Relaxed surfaces of SbP (R3m)

Miller indices refer to the conventional cell with roughly a = 3.9 Å, c = 10.6 Å. A slab's termination, or an adsorbate's site, needn't be the most stable one. Unless it was free, the lattice is the bulk crystal's, which may come from another functional.

A (0001) slab (4 P and 4 Sb atoms), relaxed in r2SCAN+D4 with the first 4 atoms held:
8
Lattice="3.9276 0 0 -1.9638 3.4014 0 0 0 26.0107" pbc="T T F"
Sb 0 2.268 10.605
P 0 0 11.94
Sb 1.964 1.134 14.071
P 0 2.268 15.405
Sb 0 0 7.095
P 1.964 1.134 8.434
Sb 0 0 17.61
P 1.964 1.134 18.925

A (01-15) slab (9 P and 9 Sb atoms), relaxed in r2SCAN+D4 with the first 6 atoms held:
18
Lattice="3.9276 0 0 1.9638 6.6443 0 0 0 29.0196" pbc="T T F"
Sb 1.964 4.567 12.462
P 3.928 6.23 13.01
Sb 3.928 1.664 14.236
P 1.964 3.328 14.784
Sb 3.928 5.406 16.01
P 3.928 0.426 16.558
Sb 1.964 6.601 7.253
P 1.964 1.529 7.81
Sb 3.928 3.773 8.888
P 1.964 5.356 9.572
Sb 1.964 0.856 10.477
P 3.928 2.482 11.117
Sb 1.964 2.525 17.871
P 3.928 4.112 18.581
Sb 1.964 6.343 19.501
P 1.964 1.274 20.1
Sb 3.928 3.584 21.252
P 1.964 5.173 21.78
